Relaxed structures: P42/mnm ZnF2(110) on P-421m BaS3(100)

4 cells of ZnF2(110) on 3 of BaS3(100), with [1-10] along [010]; the film is strained by +3.7% and −0.3% in the plane and −0.3% along its normal. The learned potential PET-MAD placed the film on the substrate, for up to three pairs of terminations. DFT then relaxed up to 6 Å on each side of the interface, with the rest of the substrate held and the rest of the film rigid, and the same atoms of each slab alone.

The interface (18 Ba, 96 F, 54 S and 48 Zn atoms), relaxed in r2SCAN+rVV10:
216
Lattice="0 6.8689 0 -12.4914 0 0 0 0 53.76" pbc="T T F"
S -10.356 1.434 6.997
S -6.192 1.434 6.997
S -2.028 1.434 6.997
S -9.236 0.137 8.133
S -5.072 0.137 8.133
S -0.908 0.137 8.133
Ba -8.347 3.363 8.467
Ba -4.184 3.363 8.467
Ba -0.02 3.363 8.467
S -10.354 5.71 9.383
S -6.19 5.71 9.383
S -2.027 5.71 9.383
S -10.504 2.168 10.539
S -6.34 2.168 10.539
S -2.176 2.168 10.539
Ba -8.355 6.821 11.698
Ba -4.191 6.821 11.698
Ba -0.027 6.821 11.698
S -11.635 3.409 11.766
S -7.471 3.409 11.766
S -3.308 3.409 11.766
S -10.505 4.665 12.958
S -6.341 4.665 12.958
S -2.177 4.665 12.958
S -10.314 1.231 13.931
S -6.15 1.231 13.931
S -1.986 1.231 13.931
S -9.191 0 15.162
S -5.028 0 15.162
S -0.864 0 15.162
Ba -8.328 3.434 15.162
Ba -4.164 3.434 15.162
Ba 0 3.434 15.162
S -10.314 5.638 16.393
S -6.15 5.638 16.393
S -1.986 5.638 16.393
S -10.505 2.204 17.366
S -6.341 2.204 17.366
S -2.177 2.204 17.366
Ba -8.328 0 18.596
Ba -4.164 0 18.596
Ba 0 0 18.596
S -11.628 3.434 18.596
S -7.464 3.434 18.596
S -3.3 3.434 18.596
S -10.505 4.665 19.827
S -6.341 4.665 19.827
S -2.177 4.665 19.827
S -10.314 1.231 20.8
S -6.15 1.231 20.8
S -1.986 1.231 20.8
S -5.008 0.01 22.033
Ba -12.486 3.432 22.036
Ba -8.318 3.422 22.049
Ba -4.162 3.439 22.03
S -9.21 6.85 22.038
S -0.864 6.86 22.029
S -10.356 5.624 23.272
S -6.115 5.643 23.282
S -2.006 5.641 23.258
S -2.175 2.206 24.186
S -10.44 2.211 24.318
S -6.348 2.202 24.298
Ba -0.067 0.113 25.442
S -11.742 3.43 25.381
S -3.318 3.442 25.409
Ba -8.307 6.776 25.383
Ba -4.095 0.123 25.517
S -7.337 3.459 25.636
S -2.103 4.651 26.567
S -6.065 4.752 26.628
S -10.729 4.678 26.703
F -2.307 0.85 27.604
F -8.563 0.812 27.737
F -11.648 0.886 27.729
F -5.449 0.856 27.674
F -3.909 2.973 28.923
Zn -11.65 4.322 28.892
Zn -5.492 4.307 28.908
Zn -2.328 4.308 28.876
F -0.7 5.704 28.937
Zn -6.997 0.885 29.017
Zn -3.875 0.907 28.987
Zn -0.755 0.915 28.987
F -7.085 2.966 28.99
F -0.696 2.974 28.97
F -3.944 5.698 28.951
Zn -10.111 0.909 29.053
F -10.05 2.955 29.112
Zn -8.57 4.313 29.143
F -10.009 5.712 29.146
F -7.104 5.691 29.178
F -11.701 0.903 30.298
F -8.543 0.949 30.325
F -5.432 0.945 30.279
F -2.32 0.921 30.251
F -11.691 4.343 30.945
F -5.432 4.294 30.946
F -2.318 4.329 30.907
F -8.557 4.281 31.088
Zn -3.868 4.336 32.237
Zn -0.759 4.336 32.233
Zn -11.685 0.9 32.285
Zn -8.558 0.908 32.297
Zn -5.435 0.905 32.279
Zn -2.313 0.903 32.274
F -10.138 2.251 32.302
F -6.979 2.25 32.305
F -3.861 2.256 32.27
F -0.766 2.26 32.27
Zn -10.147 4.336 32.294
Zn -6.973 4.339 32.299
F -10.125 6.42 32.28
F -6.984 6.42 32.28
F -3.869 6.417 32.252
F -0.767 6.416 32.269
F -11.682 4.345 33.565
F -8.559 4.345 33.565
F -5.436 4.345 33.565
F -2.313 4.345 33.565
F -11.682 0.911 34.277
F -8.559 0.911 34.277
F -5.436 0.911 34.277
F -2.313 0.911 34.277
Zn -10.12 0.911 35.572
Zn -6.998 0.911 35.572
Zn -3.875 0.911 35.572
Zn -0.752 0.911 35.572
F -10.12 2.993 35.568
F -6.997 2.993 35.568
F -3.874 2.993 35.568
F -0.751 2.993 35.568
Zn -11.681 4.345 35.572
Zn -8.558 4.345 35.572
Zn -5.436 4.345 35.572
Zn -2.313 4.345 35.572
F -10.12 5.697 35.57
F -6.997 5.697 35.57
F -3.874 5.697 35.57
F -0.751 5.697 35.57
F -11.682 0.91 36.868
F -8.559 0.91 36.868
F -5.436 0.91 36.868
F -2.313 0.91 36.868
F -11.682 4.346 37.579
F -8.559 4.346 37.579
F -5.436 4.346 37.579
F -2.313 4.346 37.579
Zn -11.681 0.911 38.874
Zn -8.558 0.911 38.874
Zn -5.436 0.911 38.874
Zn -2.313 0.911 38.874
F -10.12 2.263 38.872
F -6.997 2.263 38.872
F -3.874 2.263 38.872
F -0.751 2.263 38.872
Zn -10.12 4.345 38.874
Zn -6.998 4.345 38.874
Zn -3.875 4.345 38.874
Zn -0.752 4.345 38.874
F -10.12 6.428 38.87
F -6.997 6.428 38.87
F -3.874 6.428 38.87
F -0.751 6.428 38.87
F -11.682 4.345 40.17
F -8.559 4.345 40.17
F -5.436 4.345 40.17
F -2.313 4.345 40.17
F -11.682 0.911 40.881
F -8.559 0.911 40.881
F -5.436 0.911 40.881
F -2.313 0.911 40.881
Zn -10.119 0.909 42.142
Zn -6.996 0.909 42.142
Zn -3.874 0.909 42.142
Zn -0.751 0.909 42.142
F -10.119 2.989 42.173
F -6.996 2.989 42.173
F -3.873 2.989 42.173
F -0.751 2.989 42.173
Zn -11.682 4.344 42.209
Zn -8.559 4.344 42.209
Zn -5.436 4.344 42.209
Zn -2.313 4.344 42.209
F -10.12 5.701 42.168
F -6.997 5.701 42.168
F -3.874 5.701 42.168
F -0.751 5.701 42.168
F -11.681 0.909 43.443
F -8.558 0.909 43.443
F -5.435 0.909 43.443
F -2.312 0.909 43.443
F -11.684 4.35 44.205
F -8.561 4.35 44.205
F -5.438 4.35 44.205
F -2.315 4.35 44.205
Zn -11.678 0.915 45.419
Zn -8.555 0.915 45.419
Zn -5.433 0.915 45.419
Zn -2.31 0.915 45.419
F -10.118 2.171 45.609
F -6.995 2.171 45.609
F -3.873 2.171 45.609
F -0.75 2.171 45.609
Zn -10.12 4.349 45.615
Zn -6.997 4.349 45.615
Zn -3.874 4.349 45.615
Zn -0.751 4.349 45.615
F -10.116 6.531 45.614
F -6.994 6.531 45.614
F -3.871 6.531 45.614
F -0.748 6.531 45.614
F -11.682 4.347 46.748
F -8.56 4.347 46.748
F -5.437 4.347 46.748
F -2.314 4.347 46.748

The strained slab of P42/mnm ZnF2(110) alone (96 F and 48 Zn atoms), relaxed in r2SCAN+rVV10:
144
Lattice="0 6.8689 0 -12.4914 0 0 0 0 33.6" pbc="T T F"
F -11.679 0.917 7.286
F -8.556 0.918 7.287
F -5.434 0.917 7.286
F -2.311 0.916 7.286
Zn -10.118 0.917 8.413
Zn -6.995 0.917 8.413
Zn -3.872 0.917 8.412
Zn -0.749 0.917 8.412
F -10.118 3.095 8.422
F -6.995 3.095 8.421
F -3.872 3.095 8.422
F -0.749 3.094 8.422
F -10.118 5.609 8.424
F -6.995 5.609 8.424
F -3.872 5.609 8.424
F -0.749 5.609 8.424
Zn -11.679 4.352 8.621
Zn -8.556 4.352 8.622
Zn -5.433 4.352 8.621
Zn -2.311 4.351 8.621
F -11.68 0.917 9.827
F -8.557 0.917 9.827
F -5.434 0.917 9.827
F -2.311 0.916 9.827
F -11.68 4.35 10.584
F -8.557 4.35 10.585
F -5.434 4.35 10.584
F -2.312 4.349 10.584
Zn -11.68 0.915 11.818
Zn -8.557 0.915 11.818
Zn -5.435 0.915 11.818
Zn -2.312 0.915 11.818
F -10.119 2.274 11.855
F -6.996 2.275 11.855
F -3.873 2.274 11.855
F -0.75 2.274 11.855
Zn -10.119 4.349 11.888
Zn -6.996 4.349 11.888
Zn -3.873 4.349 11.888
Zn -0.75 4.349 11.888
F -10.119 6.425 11.854
F -6.996 6.425 11.854
F -3.873 6.425 11.854
F -0.75 6.424 11.854
F -11.681 4.349 13.144
F -8.558 4.349 13.144
F -5.435 4.349 13.144
F -2.312 4.349 13.144
F -11.68 0.916 13.855
F -8.557 0.916 13.855
F -5.435 0.916 13.855
F -2.312 0.916 13.855
Zn -10.119 0.915 15.15
Zn -6.996 0.915 15.15
Zn -3.873 0.915 15.15
Zn -0.75 0.915 15.15
F -10.118 2.998 15.146
F -6.996 2.998 15.146
F -3.873 2.998 15.146
F -0.75 2.998 15.146
F -10.118 5.702 15.148
F -6.996 5.702 15.148
F -3.873 5.702 15.148
F -0.75 5.702 15.148
Zn -11.68 4.35 15.15
Zn -8.557 4.35 15.15
Zn -5.434 4.35 15.15
Zn -2.311 4.35 15.15
F -11.681 0.915 16.446
F -8.558 0.915 16.446
F -5.435 0.915 16.446
F -2.312 0.915 16.446
F -11.68 4.35 17.157
F -8.557 4.35 17.157
F -5.435 4.35 17.157
F -2.312 4.35 17.157
F -10.118 6.432 18.448
F -6.996 6.432 18.448
F -3.873 6.432 18.448
F -0.75 6.432 18.448
Zn -11.68 0.915 18.452
Zn -8.557 0.915 18.452
Zn -5.434 0.915 18.452
Zn -2.311 0.915 18.452
F -10.118 2.267 18.451
F -6.996 2.267 18.451
F -3.873 2.267 18.451
F -0.75 2.267 18.451
Zn -10.119 4.35 18.452
Zn -6.996 4.35 18.452
Zn -3.873 4.35 18.452
Zn -0.75 4.35 18.452
F -11.681 4.349 19.748
F -8.558 4.349 19.748
F -5.435 4.349 19.748
F -2.312 4.349 19.748
F -11.68 0.916 20.459
F -8.557 0.916 20.459
F -5.435 0.916 20.459
F -2.312 0.916 20.459
Zn -10.118 0.914 21.72
Zn -6.995 0.914 21.72
Zn -3.872 0.914 21.72
Zn -0.749 0.914 21.72
F -10.118 5.705 21.746
F -6.996 5.705 21.746
F -3.873 5.705 21.746
F -0.75 5.705 21.746
F -10.118 2.993 21.751
F -6.995 2.993 21.751
F -3.872 2.993 21.751
F -0.749 2.993 21.751
Zn -11.681 4.349 21.787
Zn -8.558 4.349 21.787
Zn -5.435 4.349 21.787
Zn -2.312 4.349 21.787
F -11.68 0.914 23.022
F -8.557 0.914 23.022
F -5.434 0.914 23.022
F -2.311 0.914 23.022
F -11.682 4.354 23.784
F -8.559 4.354 23.784
F -5.436 4.354 23.784
F -2.313 4.354 23.784
Zn -11.677 0.919 24.997
Zn -8.554 0.919 24.997
Zn -5.431 0.919 24.997
Zn -2.308 0.919 24.997
F -10.117 2.176 25.187
F -6.994 2.176 25.187
F -3.871 2.176 25.187
F -0.748 2.176 25.187
Zn -10.118 4.353 25.194
Zn -6.996 4.353 25.194
Zn -3.873 4.353 25.194
Zn -0.75 4.353 25.194
F -10.115 6.535 25.192
F -6.992 6.535 25.192
F -3.869 6.535 25.192
F -0.746 6.535 25.192
F -11.681 4.351 26.326
F -8.558 4.351 26.326
F -5.435 4.351 26.326
F -2.313 4.351 26.326
